Relaxed structures: amorphous SiO2/HfO2 with an oxide layer of 50% Gd and 50% Sr

Each slab has the added oxide between SiO2 below and HfO2 above. Learned potentials melted, quenched and relaxed it. DFT then relaxed only its middle, for up to 12 steps.

A slab (Gd4Hf24O106Si24Sr4), relaxed in r2SCAN:
162
Lattice="10.5 0 0 0 10.5 0 0 0 29" pbc="T T F"
O 4.413 2.258 5.103
O 3.94 5.146 5.153
O 2.058 3.404 5.292
O 4.41 7.723 5.407
O 5.436 10.142 5.494
O 2.868 0.084 5.563
Si 3.628 3.621 5.637
O 1.858 6.798 5.562
O 9.622 7.086 5.611
O 0.536 1.276 5.8
O 7.02 7.79 5.769
Si 4.308 0.776 5.851
Si 3.434 6.524 5.889
O 0.703 9.109 5.981
O 10.113 3.799 6.132
Si 5.616 8.594 6.058
Si 0.883 2.815 6.221
O 7.891 5.193 6.241
Si 0.564 7.515 6.239
Si 1.424 10.497 6.3
Si 8.194 6.815 6.362
Si 8.693 3.921 6.906
O 8.135 2.381 6.953
O 3.928 3.719 7.226
O 4.317 1.161 7.443
O 3.536 6.479 7.499
O 1.507 2.741 7.737
O 5.439 8.671 7.675
O 0.491 7.145 7.835
O 1.609 0.13 7.922
O 8.406 7.182 7.943
O 6.822 0.281 7.971
Si 7.302 1.797 8.237
Si 4.563 2.6 8.18
O 6.127 2.892 8.278
O 8.848 4.271 8.466
Si 1.221 1.483 8.724
Si 6.03 9.64 8.825
Si 9.74 7.282 8.881
Si 3.412 7.072 9.026
O 3.089 8.672 9.389
O 10.366 1.773 9.484
O 3.888 3.006 9.611
O 4.857 6.602 9.607
O 4.88 10.442 9.669
O 7.885 1.765 9.768
O 2.228 6.256 9.762
O 2.321 0.967 9.901
Si 8.581 4.854 9.916
O 9.578 6.087 9.946
O 10.149 8.471 9.9
O 6.938 8.83 9.925
Si 3.323 10.148 10.108
O 7.053 5.205 10.155
Si 9.245 2.106 10.594
Si 5.687 5.86 10.758
O 9.167 3.737 10.95
Si 3.69 3.585 11.123
O 4.917 4.607 11.425
Si 2.116 6.122 11.393
O 2.272 4.39 11.501
Si 10.2 8.047 11.519
Si 7.099 8.327 11.517
O 0.612 6.675 11.849
O 6.179 6.982 11.806
O 8.613 7.827 11.85
O 3.358 10.148 11.751
O 9.415 1.5 12.041
O 3.938 2.322 12.104
O 3.259 6.86 12.154
O 0.267 9.29 12.327
O 6.514 9.396 12.515
Si 3.326 0.965 12.782
Sr 7.073 1.045 13.006
O 1.807 1.297 13.217
Sr 0.149 3.551 13.164
Sr 4.414 8.348 13.621
Hf 0.305 0.039 13.865
O 4.371 0.509 13.928
O 8.928 0.367 14.417
O 1.568 4.336 14.813
O 1.034 9.258 15.084
O 3.598 6.619 15.174
O 6.794 1.699 15.399
O 0.38 1.667 15.517
O 9.007 3.614 15.527
O 10.334 6.46 15.633
O 3.66 2.337 15.819
Hf 1.878 6.107 15.825
Hf 5.109 0.837 15.909
O 7.108 5.996 15.895
Hf 8.806 1.619 16.002
Sr 4.966 4.775 15.956
O 5.446 9.398 15.961
Hf 1.865 2.898 16.165
Hf 8.866 5.391 16.479
Gd 10.455 8.627 16.83
O 2.525 4.699 17.07
Gd 6.535 7.898 17.106
O 8.92 10.246 17.103
O 8.729 7.215 17.594
O 1.511 7.042 17.697
O 5.211 1.313 17.832
O 5.19 6.347 17.862
O 8.513 1.968 18.049
O 1.412 2.706 18.197
O 1.659 10.073 18.331
O 9.15 4.616 18.436
Hf 8.568 0.019 19.051
Gd 1.845 4.894 19.13
O 7.375 8.937 19.08
O 3.973 3.892 19.312
O 9.975 8.992 19.344
Hf 1.583 1.176 19.361
O 6.509 3.828 19.366
Hf 5.147 2.213 19.518
Hf 8.36 3.19 19.545
Gd 1.687 8.18 19.537
Hf 5.183 5.53 19.573
Hf 8.725 7.362 19.579
O 3.444 1.201 20.113
O 10.189 1.21 20.061
O 7.064 1.321 20.075
O 3.329 6.395 20.072
O 6.993 6.368 20.123
O 0.056 6.473 20.101
O 1.668 2.57 21.715
O 5.169 2.568 21.713
O 8.67 2.568 21.713
O 1.668 7.821 21.722
O 5.168 7.819 21.717
O 8.673 7.817 21.72
O 1.671 0.043 21.912
O 5.171 0.042 21.91
O 8.674 0.041 21.912
O 1.671 5.295 21.915
O 5.169 5.294 21.913
O 8.672 5.292 21.913
Hf 3.421 1.157 22.198
Hf 6.923 1.155 22.197
Hf 10.422 1.157 22.199
Hf 3.42 6.409 22.205
Hf 6.922 6.406 22.204
Hf 10.421 6.408 22.206
Hf 1.67 3.821 23.301
Hf 5.17 3.818 23.299
Hf 8.671 3.818 23.299
Hf 1.671 9.073 23.305
Hf 5.171 9.072 23.301
Hf 8.673 9.071 23.303
O 3.423 2.526 23.668
O 6.921 2.526 23.666
O 10.418 2.525 23.672
O 3.419 4.967 23.728
O 6.921 4.967 23.726
O 10.421 4.966 23.729
O 3.426 7.777 23.677
O 6.918 7.778 23.672
O 10.419 7.775 23.681
O 3.42 10.219 23.725
O 6.922 10.219 23.724
O 10.423 10.217 23.728

A slab (Gd4Hf24O106Si24Sr4), relaxed in r2SCAN:
162
Lattice="10.5 0 0 0 10.5 0 0 0 29" pbc="T T F"
O 0.461 9.756 5.098
O 0.655 1.933 5.204
O 9.621 7.134 5.294
O 3.019 0.403 5.531
O 9.746 4.379 5.598
Si 1.363 0.512 5.708
Si 9.87 8.713 5.792
O 8.379 9.39 5.782
Si 10.28 2.947 6.189
Si 9.252 5.818 6.242
O 5.738 10.232 6.211
O 7.651 5.815 6.647
O 3.642 8.702 6.649
Si 4.124 10.233 6.589
O 8.962 2.128 6.727
O 4.944 6.432 6.725
Si 7.14 9.61 6.839
O 2.16 6.698 7.188
O 0.056 8.493 7.245
O 1.25 0.537 7.324
Si 6.43 6.566 7.439
Si 3.674 7.267 7.36
O 0.745 3.134 7.504
O 6.796 8.162 7.503
O 10.139 5.967 7.598
Si 0.728 7.141 7.84
O 7.773 0.113 7.952
O 4.055 0.388 8.082
Si 8.644 1.46 8.179
Si 0.999 1.764 8.361
O 10.055 1.352 8.995
O 6.143 5.999 8.961
O 3.961 7.389 8.955
O 7.682 2.347 9.19
O 2.236 1.805 9.387
O 1.049 7.056 9.429
Si 3.191 0.459 9.45
Si 4.982 6.578 9.919
O 2.153 9.755 9.896
O 4.32 5.192 10.393
O 4.263 0.541 10.637
Si 7.605 2.703 10.791
O 8.106 4.25 10.932
Si 1.059 6.564 10.969
O 10.405 5.455 11.163
O 5.266 7.496 11.193
Si 1.447 9.532 11.367
O 8.563 1.597 11.523
O 6.153 2.608 11.532
O 0.136 10.451 11.479
O 1.036 8.006 11.728
Si 8.916 5.338 11.849
O 2.245 5.737 11.762
O 8.416 6.906 11.75
Si 3.754 5.127 11.889
Si 4.152 0.01 12.162
Si 9.285 0.371 12.303
O 3.778 3.566 12.256
O 8.302 9.558 12.421
O 2.602 9.996 12.455
O 5.226 9.425 12.569
Si 5.086 2.704 12.783
Si 5.114 7.721 12.892
Si 8.199 7.992 12.948
O 4.585 5.992 12.992
O 4.393 1.264 13.127
Sr 0.707 3.388 13.295
O 9.033 4.799 13.332
O 6.675 7.597 13.485
O 9.804 0.989 13.694
O 5.67 3.184 14.173
O 9.039 7.882 14.284
O 4.267 8.052 14.298
O 2.5 3.53 14.769
Sr 6.798 5.199 14.768
Sr 2.961 6.015 15.204
Sr 6.438 9.627 15.197
O 9.928 3.144 15.422
Gd 2.913 9.565 15.381
O 1.551 7.96 15.509
Hf 9.92 1.156 15.729
O 1.192 0.405 15.895
Gd 3.989 2.81 16.005
O 8.373 0.064 16.135
O 4.659 0.391 16.107
O 0.769 5.406 16.209
Gd 10.125 7.608 16.151
Si 9.975 4.449 16.34
O 4.852 4.947 16.258
O 8.649 5.394 16.324
O 3.178 9.278 17.736
O 6.52 9.307 17.819
O 9.893 1.405 17.857
O 3.009 4.049 17.939
O 10.037 4.029 17.93
O 9.929 9.186 17.856
O 3.199 1.476 17.994
O 3.042 6.546 17.993
O 6.558 1.33 18.09
O 6.627 4.076 18.071
O 6.577 6.587 18.052
Gd 1.334 0.054 18.206
Hf 4.813 0.092 18.209
Hf 4.852 5.265 18.249
O 10.07 6.556 18.234
Hf 8.201 0.007 18.254
Hf 1.393 5.314 18.412
Hf 8.196 5.317 18.471
Hf 3.089 7.945 19.492
Hf 6.494 7.979 19.528
Hf 10.038 2.632 19.577
Hf 3.057 2.711 19.573
Hf 6.554 2.681 19.573
Hf 10.033 8.009 19.61
O 4.791 3.82 19.718
O 1.33 8.974 19.723
O 4.784 9.112 19.697
O 8.246 9.089 19.737
O 1.256 3.833 19.759
O 8.367 3.821 19.84
O 4.797 1.306 19.996
O 8.361 1.279 19.972
O 1.254 1.362 20
O 1.391 6.513 20.027
O 4.799 6.584 19.964
O 8.252 6.586 20.043
O 3.051 2.456 21.664
O 6.552 2.457 21.665
O 10.054 2.455 21.667
O 3.054 7.706 21.662
O 6.556 7.708 21.661
O 10.056 7.707 21.66
O 3.054 5.179 21.86
O 6.551 5.179 21.859
O 10.05 5.179 21.861
O 3.053 10.429 21.857
O 6.555 10.431 21.859
O 10.053 10.428 21.861
Hf 1.303 1.043 22.148
Hf 4.804 1.044 22.146
Hf 8.305 1.044 22.15
Hf 1.302 6.293 22.145
Hf 4.803 6.295 22.146
Hf 8.301 6.293 22.147
Hf 3.052 3.707 23.249
Hf 6.55 3.707 23.249
Hf 3.053 8.957 23.247
Hf 6.554 8.958 23.247
Hf 10.053 8.955 23.248
Hf 10.052 3.707 23.251
O 1.303 2.411 23.621
O 4.802 2.411 23.619
O 8.304 2.412 23.622
O 1.302 7.661 23.616
O 4.805 7.663 23.617
O 8.303 7.662 23.618
O 1.302 4.853 23.672
O 4.802 4.853 23.674
O 8.299 4.853 23.675
O 1.304 10.102 23.674
O 4.802 10.103 23.671
O 8.302 10.104 23.676

A slab (Gd4Hf24O106Si24Sr4), relaxed in r2SCAN:
162
Lattice="10.5 0 0 0 10.5 0 0 0 29" pbc="T T F"
O 3.448 8.718 5.233
O 0.634 7.739 5.388
O 6.03 9.548 5.363
O 8.596 8.468 5.721
O 4.009 0.845 5.829
Si 4.506 9.771 5.944
O 7.993 0.663 5.994
Si 2.166 7.961 5.959
O 9.42 3.087 6.113
Si 7.485 9.611 6.136
O 9.349 5.873 6.204
O 2.666 6.396 6.185
O 3.148 3.468 6.297
Si 9.773 7.464 6.277
O 10.472 0.589 6.379
Si 9.185 1.55 6.672
Si 3.411 1.947 6.892
Si 9.834 4.478 6.918
Si 2.521 4.906 6.893
O 0.948 4.583 7.067
O 1.863 9.152 7.073
Si 1.078 0.036 7.434
O 2.069 1.305 7.55
O 4.611 9.432 7.542
O 7.209 9.273 7.698
O 10.144 7.732 7.854
O 4.399 2.02 8.189
O 8.902 1.745 8.273
O 3.348 5.159 8.25
O 9.188 4.302 8.407
Si 5.838 8.989 8.496
O 0.243 10.16 8.774
O 5.655 7.423 8.885
Si 10.218 8.654 9.219
Si 9.301 2.928 9.304
Si 3.924 1.979 9.762
Si 3.379 4.928 9.829
O 0.284 2.694 9.978
O 1.01 8.03 10.029
O 5.811 9.692 9.953
O 8.939 8.513 10.112
O 3.372 3.407 10.217
O 2.593 1.138 10.28
Si 4.995 7.114 10.337
O 8.189 3.035 10.448
O 4.774 5.521 10.364
O 3.544 7.842 10.424
O 5.217 1.569 10.613
O 2.111 5.637 10.55
Si 2.085 7.224 10.873
Si 1.206 1.801 10.988
Si 5.532 0.115 11.252
O 0.539 0.504 11.61
O 5.832 7.398 11.713
Sr 8.564 6.944 11.77
Si 8.026 3.392 12.013
O 6.441 3.676 12.216
O 4.328 10.153 12.193
O 6.8 0.189 12.273
O 1.675 2.711 12.324
O 1.885 7.569 12.424
Gd 2.137 9.85 12.421
O 8.944 4.576 12.55
O 8.546 2.053 12.863
O 9.085 9.83 13.169
Si 8.029 0.561 13.272
O 4.18 2.887 13.294
O 4.757 5.48 13.322
Si 5.454 6.976 13.299
Si 5.402 3.961 13.424
Si 2.643 2.483 13.637
O 6.995 6.837 13.813
O 9.757 7.369 13.952
O 2.614 0.919 14.109
O 4.489 7.981 14.086
Si 9.901 8.974 14.297
O 0.989 9.292 14.409
Sr 9.939 3.401 14.531
Sr 5.065 10.389 14.554
Sr 2.25 7 14.75
O 7.419 0.657 14.778
O 2.089 3.475 14.835
O 6.161 3.756 14.808
O 10.102 1.024 15.336
Hf 8.202 7.04 15.362
O 8.973 8.972 15.656
O 8.724 5.282 16.111
Gd 1.346 0.184 16.251
O 6.649 7.58 16.396
Hf 8.545 0.677 16.578
O 3.575 1.683 16.629
Hf 2.763 3.569 16.833
Gd 6.742 4.268 16.765
O 8.752 2.703 16.919
O 1.546 8.216 16.919
O 4.344 4.866 17.039
O 1.198 5.079 17.066
O 6.682 10.287 17.331
O 1.067 2.48 17.565
O 10.055 10.194 17.611
O 6.079 2.422 17.794
O 4.416 9.317 17.845
Hf 10.006 4.04 17.978
Hf 4.801 0.824 18.055
Hf 6.264 8.42 18.108
Hf 1.074 6.883 18.217
O 6.412 6.07 18.399
O 9.705 6.038 18.565
O 3.119 3.671 18.916
Hf 4.42 5.363 18.992
O 2.883 6.693 19.002
O 3.003 0.653 19.105
O 8.174 4.112 19.082
O 8.346 0.875 19.207
O 8.074 8.17 19.175
Hf 9.546 9.765 19.426
Hf 1.751 2.222 19.493
Hf 7.103 2.354 19.51
Hf 7.971 6.105 19.594
O 0.487 8.15 19.749
Gd 3.199 8.905 19.704
O 0.367 3.809 19.776
O 5.629 0.921 19.908
O 5.229 7.766 19.893
O 0.423 0.696 20.005
O 5.644 4.138 20.004
O 1.76 5.973 21.547
O 1.757 2.485 21.552
O 7.007 2.475 21.553
O 7.009 5.977 21.55
O 1.759 9.476 21.551
O 7.01 9.471 21.552
O 4.482 2.474 21.746
O 9.73 2.479 21.743
O 4.484 5.974 21.743
O 9.733 5.977 21.74
O 4.484 9.473 21.743
O 9.735 9.479 21.746
Hf 0.348 0.73 22.036
Hf 5.598 0.724 22.037
Hf 0.35 4.228 22.033
Hf 5.599 4.226 22.036
Hf 0.351 7.725 22.031
Hf 5.602 7.723 22.036
Hf 3.014 2.476 23.134
Hf 8.264 2.476 23.136
Hf 3.015 5.973 23.132
Hf 8.267 5.974 23.133
Hf 3.015 9.473 23.134
Hf 8.265 9.474 23.135
O 1.721 0.731 23.505
O 6.971 0.725 23.506
O 1.722 4.231 23.509
O 6.973 4.228 23.506
O 1.723 7.725 23.503
O 6.974 7.726 23.51
O 4.161 0.722 23.559
O 9.412 0.727 23.561
O 4.164 4.224 23.56
O 9.415 4.226 23.559
O 4.164 7.723 23.56
O 9.415 7.724 23.556

A slab (Gd4Hf24O106Si24Sr4), relaxed in r2SCAN:
162
Lattice="10.5 0 0 0 10.5 0 0 0 29" pbc="T T F"
O 0.962 0.732 5.324
O 6.463 9.793 5.27
O 8.982 10.395 5.331
O 8.366 7.775 5.508
O 3.79 0.089 5.552
O 9.45 2.54 5.572
O 7.145 3.904 5.651
Si 7.912 9.303 5.849
Si 9.97 1.032 5.931
O 9.337 5.275 5.881
O 4.889 5.607 5.954
O 4.597 8.189 5.998
Si 5.062 9.721 6.108
Si 2.286 0.317 6.188
O 4.737 3.018 6.194
Si 8.681 3.822 6.219
Si 5.747 4.28 6.386
Si 9.066 6.73 6.563
Si 4.341 6.861 6.859
O 0.046 7.358 6.893
O 1.889 9.407 6.899
O 2.49 1.681 7.061
O 2.732 6.909 7.204
Si 3.699 2.698 7.384
O 9.979 0.842 7.547
Si 1.471 7.931 7.457
O 7.829 9.237 7.483
O 5.452 10.163 7.647
O 8.748 3.639 7.839
O 8.011 6.479 7.822
O 3.157 4.156 7.924
O 6.177 4.528 7.936
O 5.326 6.929 8.169
Si 6.609 5.971 8.543
Si 6.807 9.943 8.537
O 4.516 2.015 8.603
O 0.675 4.201 8.563
O 7.644 0.833 8.925
Si 9.256 1.134 9.008
Si 9.694 4.041 9.093
O 1.03 7.728 9.065
Si 2.164 4.248 9.223
O 9.495 2.582 9.82
O 9.719 5.504 9.865
O 6.495 9.241 9.927
O 9.931 0.111 10.073
O 1.958 5.574 10.133
O 6.737 5.704 10.142
Si 0.607 6.5 10.084
Si 4.115 2.143 10.16
O 2.7 3.068 10.214
O 3.794 0.606 10.569
O 5.149 2.82 11.155
O 8.493 8.142 11.176
Si 7.005 8.745 11.382
Si 10.497 0.37 11.571
O 1.495 0.897 11.637
Si 5.926 5.894 11.556
O 0.305 7.041 11.575
O 4.387 5.634 11.754
O 6.005 7.538 11.766
Si 2.983 0.233 11.935
O 2.833 9.179 12.194
Sr 6.947 1.869 12.329
Si 9.703 8.01 12.251
O 9.498 1.412 12.354
O 10.409 9.479 12.414
O 6.961 9.805 12.592
O 6.731 5.256 12.907
Sr 3.544 3.641 13.011
O 3.694 1.055 13.132
Gd 4.056 7.715 13.245
O 9.209 7.638 13.736
Si 9.679 1.627 14.001
O 2.335 6.882 14.067
O 0.722 1.668 14.336
O 8.824 2.947 14.422
Si 6.116 5.718 14.408
O 6 1.897 14.486
O 6.161 7.35 14.522
O 4.56 5.343 14.575
Sr 1.35 9.039 14.621
O 8.841 0.416 14.711
Gd 7.577 9.073 14.683
O 3.936 9.381 14.824
Sr 9.585 5.306 14.945
Hf 4.461 0.763 15.081
O 3.334 2.408 15.335
O 1.185 4.149 15.483
O 6.932 5.231 15.747
Gd 2.571 5.762 15.863
Gd 7.546 1.957 16.041
Hf 1.616 2.317 16.096
O 0.627 6.932 16.083
O 6.338 10.348 16.102
O 1.269 0.256 16.459
O 4.153 0.639 17.298
Hf 5.789 6.127 17.302
O 4.226 4.901 17.372
O 9.138 0.868 17.488
O 9.479 4.999 17.47
O 4.204 7.772 17.478
O 6.739 7.92 17.647
O 9.355 8.365 17.592
Hf 5.37 9.533 17.707
Hf 0.099 6.685 17.92
O 2.255 2.853 18.049
Hf 0.208 10.074 17.959
O 7.321 2.762 18.204
O 1.891 5.892 18.481
O 1.266 8.368 18.523
O 6.738 5.476 18.79
Hf 3.137 1.177 19.02
Hf 3.255 4.438 19.027
Hf 8.396 4.443 19.023
O 6.836 10.075 19.016
Hf 8.1 8.313 19.131
O 1.349 0.524 19.181
Hf 8.181 1.22 19.177
Hf 3.046 7.818 19.154
O 4.059 9.665 19.471
O 9.27 6.474 19.601
O 4.221 2.782 19.698
O 9.404 2.791 19.709
O 4.173 6.24 19.709
O 9.345 9.873 19.672
O 2.979 1.069 21.284
O 8.232 1.075 21.27
O 2.979 4.559 21.291
O 8.232 4.571 21.27
O 2.982 8.057 21.284
O 8.234 8.069 21.268
O 0.257 1.071 21.48
O 5.502 1.071 21.468
O 0.257 4.569 21.483
O 5.504 4.569 21.474
O 0.26 8.071 21.475
O 5.505 8.067 21.464
Hf 4.384 2.819 21.77
Hf 9.641 2.821 21.762
Hf 4.387 6.317 21.769
Hf 9.643 6.321 21.758
Hf 4.389 9.817 21.761
Hf 9.644 9.821 21.759
Hf 1.724 1.067 22.871
Hf 6.973 1.071 22.853
Hf 1.722 4.566 22.875
Hf 6.976 4.571 22.855
Hf 1.724 8.066 22.869
Hf 6.975 8.07 22.85
O 3.015 2.811 23.248
O 8.263 2.824 23.227
O 3.014 6.315 23.243
O 8.264 6.325 23.222
O 3.016 9.812 23.232
O 8.263 9.821 23.22
O 0.572 2.818 23.299
O 5.824 2.821 23.289
O 0.572 6.321 23.295
O 5.824 6.324 23.289
O 0.573 9.819 23.297
O 5.824 9.821 23.283

A slab (Gd4Hf24O106Si24Sr4), relaxed in r2SCAN:
162
Lattice="10.5 0 0 0 10.5 0 0 0 29" pbc="T T F"
O 3.967 4.629 5.091
O 3.258 1.998 5.326
O 1.226 3.705 5.383
O 4.621 7.228 5.424
Si 2.859 3.557 5.686
O 6.643 5.344 5.754
Si 5.016 5.669 5.838
O 9.304 4.615 6.134
O 6.356 9.007 6.089
O 3.869 9.921 6.143
O 9.648 1.973 6.155
O 8.404 7.239 6.192
O 8.76 9.915 6.316
Si 10.417 3.417 6.365
Si 4.815 8.59 6.358
Si 8.084 5.656 6.519
Si 3.644 0.997 6.573
Si 7.81 8.662 6.721
Si 8.967 0.831 7.103
O 5.014 1.647 7.162
O 2.965 3.715 7.298
O 4.716 5.544 7.416
O 2.458 1.23 7.715
O 7.546 1.38 7.662
O 0.539 3.223 7.884
O 4.599 8.04 7.887
O 8.011 5.58 8.148
O 2.336 6.853 8.071
Si 2.073 2.758 8.25
Si 6.07 1.26 8.309
Si 3.93 6.607 8.314
O 9.85 0.458 8.398
O 7.625 8.585 8.354
O 5.637 10.237 8.677
O 10.43 6.488 8.871
O 0.984 8.976 8.963
Si 1.229 7.448 9.125
Si 9.048 5.84 9.367
Si 6.707 9.297 9.475
O 5.777 2.125 9.613
O 2.482 2.875 9.798
O 4.243 6.229 9.839
Si 9.236 0.488 9.954
O 9.352 4.437 10.114
O 7.773 10.337 10.133
Sr 2.107 10.488 10.259
O 9.1 1.993 10.508
O 8.36 6.757 10.486
O 1.966 7.25 10.631
O 5.889 8.521 10.611
Si 8.653 3.406 11.12
Si 3.289 6.475 11.128
O 10.165 10.268 11.107
Si 5.866 2.466 11.185
O 7.036 3.578 11.219
Si 2.851 3.392 11.347
O 4.431 3.053 11.641
O 2.872 5 11.646
O 3.694 9.738 11.815
Si 4.952 8.774 11.937
Si 8.76 6.88 12.056
O 6.209 1.246 12.166
O 4.253 7.245 12.243
O 1.813 2.678 12.28
O 8.525 8.457 12.303
Si 9.528 9.692 12.55
O 10.197 6.485 12.611
O 9.074 3.686 12.676
O 7.655 5.997 12.912
O 5.962 9.341 13.106
O 8.444 0.261 13.153
Si 6.796 0.255 13.331
O 0.173 9.339 13.58
Si 8.172 4.668 13.751
Gd 0.727 3.781 13.961
Sr 4.683 5.011 14.097
Sr 2.493 9.705 14.32
O 6.927 4.015 14.478
O 2.205 5.402 14.485
O 6.689 0.784 14.832
O 0.076 1.821 14.827
O 9.366 5.047 14.793
Gd 10.276 7.265 14.799
O 2.922 1.526 15.043
O 1.656 7.887 15.626
Gd 9.166 0.456 15.791
O 8.811 8.719 15.8
Gd 4.84 1.171 16.058
O 1.188 3.769 16.223
O 4.31 9.603 16.273
Hf 1.474 1.791 16.371
O 4.171 4.545 16.387
Hf 2.259 5.442 16.507
O 0.851 10.315 16.527
Sr 8.301 4.146 16.895
O 0.637 6.428 17.392
O 9.886 1.926 17.49
Hf 1.276 8.515 17.539
O 6.022 2.224 17.648
O 8.542 6.427 17.604
Hf 8.148 8.396 17.644
O 3.176 1.892 17.687
O 3.138 7.207 17.715
O 6.199 7.738 17.873
Hf 4.465 8.751 18.033
O 7.575 10.367 18.003
O 6.419 4.767 18.166
Hf 4.63 3.77 18.254
O 2.636 4.609 18.448
O 9.988 8.552 18.428
O 2.556 9.643 18.677
O 9.82 4.423 19.03
O 4.944 10.353 19.144
Hf 6.547 1.099 19.221
Hf 9.936 6.423 19.155
Hf 10.011 2.526 19.329
Hf 6.348 6.298 19.381
Hf 3.105 0.922 19.457
Hf 3.031 6.195 19.532
O 4.704 5.06 19.81
O 1.364 2.017 19.879
O 8.137 2.184 19.905
O 4.689 2.259 19.89
O 1.258 7.18 19.879
O 8.133 7.282 19.912
O 4.653 7.542 19.892
O 2.976 0.939 21.555
O 6.473 0.94 21.554
O 9.971 0.938 21.551
O 2.975 6.189 21.554
O 6.469 6.189 21.555
O 9.974 6.188 21.551
O 2.977 3.466 21.746
O 6.47 3.466 21.748
O 9.975 3.463 21.746
O 2.976 8.715 21.747
O 6.472 8.717 21.745
O 9.974 8.715 21.746
Hf 1.226 2.35 22.034
Hf 4.723 2.348 22.038
Hf 8.223 2.35 22.035
Hf 1.224 7.601 22.032
Hf 4.724 7.598 22.036
Hf 8.223 7.601 22.035
Hf 2.976 4.935 23.137
Hf 6.473 4.934 23.139
Hf 9.975 4.935 23.134
Hf 2.976 10.184 23.138
Hf 6.474 10.186 23.137
Hf 9.975 10.188 23.135
O 1.22 0.981 23.508
O 4.728 0.979 23.514
O 8.226 0.98 23.51
O 1.221 6.229 23.504
O 4.724 6.228 23.512
O 8.226 6.226 23.505
O 1.227 3.787 23.561
O 4.722 3.785 23.569
O 8.223 3.785 23.561
O 1.226 9.039 23.559
O 4.725 9.036 23.565
O 8.223 9.037 23.561

A slab (Gd4Hf24O106Si24Sr4), relaxed in r2SCAN:
162
Lattice="10.5 0 0 0 10.5 0 0 0 30" pbc="T T F"
O 2.502 4.258 5.448
O 5.231 5.897 5.67
O 10.445 3.09 5.866
Si 3.899 4.96 6.097
O 7.493 2.953 6.291
O 7.966 6.501 6.326
O 4.702 3.563 6.425
Si 1.437 3.488 6.461
Si 9.06 3.06 6.806
Si 6.396 6.218 6.814
O 0.376 6.528 6.839
O 2.119 2.193 7.125
O 3.147 6.063 7.07
Si 6.14 3.351 7.174
Si 9.309 6.097 7.209
O 9.16 4.525 7.451
O 5.918 7.503 7.669
O 9.197 1.808 7.84
O 1.319 4.409 7.821
O 6.425 4.864 7.751
Si 1.668 5.991 7.76
O 5.834 2.175 8.243
O 5.696 10.062 8.408
O 3.481 0.656 8.489
Si 2.323 1.757 8.677
O 9.209 6.753 8.658
Si 6.169 8.598 8.829
Si 5.029 0.92 8.908
O 7.749 8.847 9.02
O 0.892 1.212 9.199
O 1.892 6.64 9.24
Si 9.854 1.72 9.322
O 2.912 2.781 9.788
Si 8.555 7.658 9.832
O 1.006 9.009 9.982
O 9.355 0.388 10.115
O 9.455 3.018 10.164
O 5.607 8.091 10.219
O 4.932 1.233 10.514
Si 1.825 7.683 10.501
O 7.841 6.576 10.813
Si 10.339 9.792 10.802
O 3.249 8.203 11.047
O 9.278 8.549 11.025
Si 3.704 2.153 11.093
O 4.403 5.912 11.259
Si 4.676 7.513 11.409
O 6.54 4.497 11.718
Si 9.369 3.014 11.787
O 1.092 7.043 11.808
O 2.653 1.306 11.972
O 4.214 3.355 11.977
Si 7.756 5.5 12.031
O 9.102 4.566 12.197
Si 4.995 4.722 12.206
O 0.464 10.434 12.158
O 0.333 2.604 12.337
O 8.222 2.044 12.372
Si 1.23 1.293 12.732
O 5.451 7.816 12.788
Gd 7.718 8.658 13.239
Si 0.839 7.266 13.412
O 7.634 6.251 13.45
O 4.926 5.099 13.748
O 9.94 8.08 13.669
O 6.417 0.653 13.88
Si 7.897 1.395 13.867
O 8.821 0.069 13.99
O 1.938 8.41 14.065
O 1.292 1.213 14.325
O 0.858 5.961 14.309
O 4.206 9.932 14.49
Sr 9.336 4.744 14.831
Hf 5.59 6.645 14.792
O 8.111 2.566 14.942
Gd 0.181 9.813 14.948
Si 5.267 0.528 15.091
O 6.901 8.158 15.104
Si 3.178 8.879 15.142
O 4.607 1.969 15.309
O 3.906 7.486 15.532
O 6.476 5.641 16.221
Sr 2.482 2.246 16.299
O 2.298 9.545 16.335
O 5.937 0.082 16.513
Sr 6.35 3.07 16.581
Sr 1.419 6.831 16.638
O 9.651 8.984 16.617
Gd 8.048 7.445 16.849
O 2.48 4.621 16.882
O 9.652 5.762 17.045
O 1.067 1.065 18.306
O 4.122 1.036 18.411
O 7.668 1.115 18.398
O 7.538 8.892 18.537
Gd 9.532 10.237 18.542
Hf 5.984 10.399 18.544
O 4.557 3.636 18.627
O 4.336 9.018 18.648
O 0.666 3.755 18.733
O 7.729 3.787 18.675
O 7.592 6.269 18.731
O 0.927 8.935 18.695
Hf 2.67 4.75 18.767
Hf 9.46 4.949 18.915
Hf 2.555 10.188 18.856
O 4.199 6.145 19.064
O 1.49 6.306 19.136
Hf 5.995 5.083 19.264
Hf 4.274 2.232 20.143
Hf 0.791 2.278 20.105
Hf 7.812 2.292 20.117
O 5.994 1.181 20.22
O 9.575 1.256 20.218
O 9.554 6.496 20.186
Hf 0.691 7.738 20.229
Hf 7.759 7.686 20.22
Hf 4.461 7.786 20.22
O 2.528 1.037 20.402
O 2.607 3.624 20.561
O 2.602 8.739 20.622
O 6.069 9.006 20.636
O 9.474 8.959 20.594
O 6.064 3.696 20.703
O 9.466 3.72 20.656
O 6.081 6.495 20.666
O 0.798 2.518 22.298
O 4.295 2.518 22.298
O 7.797 2.52 22.297
O 0.799 7.768 22.3
O 4.296 7.768 22.301
O 7.8 7.769 22.3
O 0.803 5.045 22.495
O 4.302 5.045 22.494
O 7.802 5.047 22.492
O 0.801 10.294 22.494
O 4.301 10.294 22.494
O 7.801 10.295 22.491
Hf 2.551 3.93 22.784
Hf 6.052 3.931 22.782
Hf 9.552 3.932 22.782
Hf 2.551 9.18 22.786
Hf 6.051 9.182 22.783
Hf 9.551 9.181 22.784
Hf 0.802 1.267 23.882
Hf 4.302 1.267 23.883
Hf 7.802 1.268 23.881
Hf 0.803 6.516 23.885
Hf 4.303 6.515 23.885
Hf 7.803 6.516 23.884
O 2.552 0.119 24.308
O 6.053 0.12 24.307
O 9.551 0.119 24.308
O 2.548 2.56 24.257
O 6.049 2.561 24.253
O 9.549 2.561 24.254
O 2.554 5.368 24.309
O 6.054 5.37 24.308
O 9.553 5.37 24.308
O 2.549 7.81 24.26
O 6.049 7.811 24.256
O 9.551 7.811 24.258
